Relaxed surfaces of NbHf4N5 (R-3m)

Miller indices refer to the conventional cell with roughly a = 3.2 Å, c = 40.0 Å. A slab's termination, or an adsorbate's site, needn't be the most stable one. Unless it was free, the lattice is the bulk crystal's, which may come from another functional.

A (01-12) slab (16 Hf, 20 N and 4 Nb atoms), relaxed in r2SCAN:
40
Lattice="3.1679 0 0 0 13.4719 0 0 0 27.5189" pbc="T T F"
N 0 3.758 7.879
Hf 1.584 2.331 8.374
Hf 1.584 5.066 8.734
N 0 0.94 9.002
N 0 6.392 9.588
Nb 1.584 13.114 9.929
N 0 11.592 10.245
N 1.584 3.5 10.271
Hf 1.584 7.416 10.676
Hf 0 2.002 11.042
Hf 1.584 10.384 11.029
Hf 0 4.847 11.367
N 1.584 0.708 11.777
N 0 8.794 11.847
Nb 0 12.712 12.273
N 1.584 6.024 12.407
N 0 3.159 12.98
N 1.584 11.315 13.051
Hf 0 7.142 13.432
Hf 1.584 1.64 13.763
Hf 0 9.97 13.756
Hf 1.584 4.468 14.086
N 0 0.294 14.468
N 1.584 8.451 14.539
N 0 5.585 15.112
Nb 1.584 12.369 15.246
N 1.584 2.816 15.672
N 0 10.902 15.741
Hf 1.584 6.763 16.152
Hf 0 1.225 16.49
Hf 1.584 9.608 16.476
Hf 0 4.193 16.843
N 0 8.11 17.248
N 1.584 0.018 17.273
Nb 0 11.968 17.59
N 1.584 5.218 17.931
N 1.584 10.67 18.517
Hf 0 6.544 18.785
Hf 0 9.279 19.145
N 1.584 7.851 19.64

A (01-18) slab (20 Hf, 25 N and 5 Nb atoms), relaxed in r2SCAN:
50
Lattice="3.1679 0 0 0 15.2207 0 0 0 27.4491" pbc="T T F"
Hf 0 12.497 7.655
N 0 10.664 8.512
N 0 7.507 8.641
Hf 1.584 8.975 8.608
N 1.584 13.54 8.805
N 0 4.317 8.942
Nb 1.584 5.925 9.099
Hf 1.584 2.789 9.336
N 0 1.324 9.573
Hf 1.584 11.526 10.018
Hf 0 14.395 10.093
N 1.584 9.394 10.767
Hf 0 7.743 10.933
Nb 0 4.697 11.225
N 1.584 6.266 11.199
N 0 12.406 11.321
N 1.584 3.113 11.412
Hf 0 1.605 11.754
N 1.584 15.148 11.822
Hf 0 10.307 12.29
Hf 1.584 13.001 12.689
N 0 8.139 13.229
Hf 1.584 6.443 13.338
N 0 4.962 13.479
Nb 1.584 3.353 13.725
N 1.584 10.963 13.725
N 0 1.744 13.97
Hf 1.584 0.263 14.111
N 0 13.787 14.22
Hf 1.584 8.926 14.76
Hf 0 11.619 15.159
N 1.584 6.779 15.627
Hf 0 5.1 15.695
N 1.584 3.593 16.037
N 0 9.521 16.128
Nb 0 2.009 16.225
N 1.584 0.44 16.25
Hf 0 14.183 16.516
N 1.584 12.532 16.683
Hf 0 7.531 17.357
Hf 1.584 10.401 17.431
N 0 5.381 17.876
Hf 1.584 3.917 18.114
Nb 1.584 0.78 18.35
N 0 2.389 18.507
N 1.584 8.386 18.644
Hf 1.584 12.952 18.841
N 0 14.42 18.808
N 0 11.262 18.937
Hf 0 9.429 19.794

A (10-14) slab (16 Hf, 20 N and 4 Nb atoms), relaxed in r2SCAN:
40
Lattice="3.1679 0 0 0 13.8393 0 0 0 27.8002" pbc="T T F"
Hf 0 0.867 7.798
N 1.584 13.525 8.628
N 0 2.5 9.069
Hf 1.584 4.082 9.572
N 0 5.612 9.847
Nb 0 12.733 9.971
Hf 1.584 1.315 10.261
Hf 1.584 7.035 10.575
N 0 8.446 11.08
N 1.584 11.498 11.063
N 0 0.357 11.507
N 1.584 3.171 11.585
Hf 0 4.769 12.043
Hf 0 10.365 11.987
N 1.584 6.279 12.546
Nb 1.584 13.171 12.733
Hf 0 2.03 12.923
Hf 0 7.716 13.19
N 1.584 9.314 13.526
N 0 11.929 13.664
N 1.584 1.186 14.136
N 0 3.8 14.275
Hf 1.584 5.398 14.61
Hf 1.584 11.084 14.877
Nb 0 13.783 15.067
N 0 6.835 15.254
Hf 1.584 2.749 15.813
Hf 1.584 8.345 15.757
N 0 9.943 16.215
N 1.584 12.758 16.293
N 0 1.616 16.737
N 1.584 4.668 16.72
Hf 0 6.079 17.225
Hf 0 11.8 17.539
Nb 1.584 0.381 17.829
N 1.584 7.502 17.953
Hf 0 9.032 18.228
N 1.584 10.614 18.732
N 0 13.429 19.172
Hf 1.584 12.248 20.002

A (01-15) slab (16 Hf, 20 N and 4 Nb atoms), relaxed in r2SCAN with the first 18 atoms held:
40
Lattice="3.1679 0 0 1.5839 14.1086 0 0 0 26.6776" pbc="T T F"
Hf 3.168 3.925 11.432
Hf 1.584 6.627 11.391
Nb 1.584 12.33 11.412
N 3.168 10.791 11.851
Hf 1.584 9.349 12.324
N 3.168 1.955 12.691
N 1.584 4.832 12.71
N 3.168 7.708 12.729
Hf 1.584 0.314 13.095
N 1.584 12.981 13.568
Hf 1.584 3.036 14.028
Hf 3.168 5.738 13.987
Nb 3.168 11.441 14.007
N 1.584 9.902 14.447
Hf 3.168 8.46 14.919
N 1.584 1.066 15.286
N 3.168 3.942 15.305
N 1.584 6.819 15.324
N 3.168 3.55 7.847
Hf 1.584 2.027 8.027
N 3.168 0.504 8.331
Hf 1.584 4.674 8.939
Nb 3.168 13.192 9.048
N 1.584 11.598 9.194
Hf 3.168 10.151 9.802
N 1.584 2.808 10.111
N 3.168 5.769 10.072
N 1.584 8.795 10.291
Hf 3.168 1.17 10.526
N 3.168 13.861 11.043
Hf 1.584 13.442 15.718
N 3.168 12.111 16.276
Nb 1.584 10.498 16.427
Hf 1.584 4.911 16.534
Hf 3.168 2.241 16.715
N 3.168 9.111 17.164
Hf 1.584 7.661 17.408
N 3.168 6.034 17.833
N 1.584 3.074 17.976
Hf 3.168 4.322 18.952

A (0 1 -1 11) slab (40 Hf, 50 N and 10 Nb atoms), relaxed in r2SCAN:
100
Lattice="3.1679 0 0 0 33.4267 0 0 0 25.9545" pbc="T T F"
N 0 15.937 7.718
Hf 0 13.95 8.134
N 0 5.1 8.31
Hf 1.584 30.457 8.309
N 1.584 21.933 8.354
Hf 1.584 3.525 8.524
N 0 8.402 8.539
Hf 0 20.37 8.546
N 0 2.039 8.601
N 1.584 18.883 8.588
N 1.584 25.204 8.598
Nb 1.584 6.675 8.682
Hf 1.584 9.934 8.659
Hf 1.584 16.744 8.713
Nb 0 23.493 8.757
Hf 0 26.669 8.753
N 0 11.537 8.878
N 1.584 28.383 8.9
Hf 0 33.339 8.969
N 1.584 14.388 9.636
N 0 31.127 9.723
Hf 1.584 12.206 10.327
Hf 0 28.968 10.456
N 1.584 3.654 10.608
Nb 0 5.276 10.587
N 0 17.122 10.615
N 0 20.411 10.628
Nb 1.584 22.032 10.65
N 1.584 0.378 10.695
N 1.584 6.789 10.834
Hf 0 8.256 10.771
N 1.584 9.924 10.844
Hf 1.584 18.845 10.826
Hf 0 2.087 10.851
N 0 23.553 10.911
Hf 1.584 25.028 10.859
N 0 26.713 10.953
Hf 0 14.825 11.139
Hf 1.584 31.574 11.181
N 0 12.724 11.844
N 1.584 29.461 11.974
Hf 0 10.576 12.493
Hf 1.584 27.308 12.613
N 1.584 15.389 12.758
N 0 5.148 12.86
Hf 0 17.104 12.887
N 1.584 21.875 12.911
N 0 32.119 12.854
Hf 1.584 0.402 12.967
Nb 1.584 3.504 12.977
Hf 1.584 6.606 12.987
N 1.584 18.56 13.043
Nb 0 20.217 12.977
N 0 1.86 13.094
N 0 8.316 13.101
Hf 0 23.33 13.067
N 1.584 25.045 13.197
Hf 1.584 13.126 13.341
Hf 0 29.858 13.462
N 1.584 10.973 13.98
N 0 27.711 14.11
Hf 1.584 8.86 14.773
Hf 0 25.609 14.816
N 0 13.721 15.002
N 0 16.881 15.043
N 1.584 0.219 15.12
Hf 0 4.92 15.103
Hf 1.584 15.406 15.095
Hf 1.584 21.589 15.128
N 1.584 30.51 15.111
Hf 0 32.178 15.184
N 1.584 3.353 15.346
N 1.584 6.629 15.26
Nb 1.584 18.402 15.305
N 0 20.023 15.327
N 0 23.312 15.34
Nb 0 1.731 15.367
Hf 0 11.467 15.498
Hf 1.584 28.228 15.628
N 0 9.307 16.232
N 1.584 26.046 16.319
Hf 0 7.095 16.986
N 1.584 12.051 17.055
N 0 28.897 17.077
Hf 0 13.765 17.201
Nb 0 16.941 17.198
Hf 1.584 23.69 17.241
Nb 1.584 0.332 17.273
Hf 1.584 30.5 17.295
Hf 1.584 3.482 17.431
N 0 4.969 17.354
N 1.584 15.23 17.357
Hf 0 20.064 17.409
N 1.584 21.551 17.366
N 0 32.032 17.416
N 0 1.908 17.644
Hf 1.584 9.977 17.645
N 1.584 18.502 17.6
Hf 0 26.484 17.82
N 0 24.497 18.236
